Relaxed surfaces of La2MgNbO6 (P21/c)

Miller indices refer to the conventional cell with roughly a = 5.7 Å, b = 5.7 Å, c = 9.9 Å, beta = 125.4°. A slab's termination, or an adsorbate's site, needn't be the most stable one. Unless it was free, the lattice is the bulk crystal's, which may come from another functional.

A (11-3) slab with N added as an adsorbate (La12Mg6NNb6O36, net moment 1 μB), relaxed in RPBE with the first 36 atoms held:
61
Lattice="8.1557 0 0 0.1019 11.4789 0 0 0 24.6572" pbc="T T F"
O 0.399 4.23 6.893
O 7.631 7.093 6.984
O 0.281 1.097 7.252
O 4.022 4.687 7.284
O 6.236 2.827 7.834
La 6.129 5.41 7.912
La 2.102 5.526 7.994
Nb 0.028 2.827 8.06
O 2.006 8.146 8.123
Nb 8.207 8.409 8.133
Mg 4.131 8.687 8.329
Mg 4.212 2.937 8.368
La 6.566 11.476 8.352
La 2.111 0.169 8.534
O 6.224 9.148 8.459
O 2.06 2.795 8.715
O 4.389 1.027 9.215
O 4.629 6.891 9.325
O 0.531 10.293 9.382
O 7.767 4.441 9.488
O 7.762 1.597 9.825
O 7.961 7.547 9.918
O 3.77 9.8 10.012
O 4.543 4.047 10.069
O 2.176 5.744 10.462
La 5.97 8.456 10.912
La 1.855 8.53 11.002
O 6.178 10.973 11.033
Mg 0.036 0.044 11.079
Nb 4.114 0.044 11.079
O 2.152 0.594 11.124
Mg 0.087 5.783 11.079
Nb 4.165 5.783 11.079
La 6.475 3.036 11.155
La 2.36 3.11 11.246
O 6.153 5.823 11.696
O 3.891 7.513 11.97
O 4.483 1.755 12.061
O 0.371 3.984 12.12
O 0.62 9.953 12.303
O 0.606 7.104 12.622
O 7.856 1.244 12.738
O 3.687 4.71 12.66
O 3.965 10.545 12.809
O 6.325 8.545 13.399
O 2.188 2.473 13.711
Mg 4.214 2.958 13.725
O 6.235 3.382 13.843
Mg 4.201 8.591 13.758
La 1.769 0.042 13.855
Nb 0.081 8.711 13.984
Nb 0.247 3.009 14.15
La 6.377 5.913 14.214
O 2.164 8.715 14.207
La 6.433 0.524 14.369
La 2.135 6.263 14.397
O 4.373 6.788 14.816
O 8.091 10.356 14.917
O 0.471 4.676 15.023
O 8.088 7.36 15.261
N 8.091 1.681 15.38
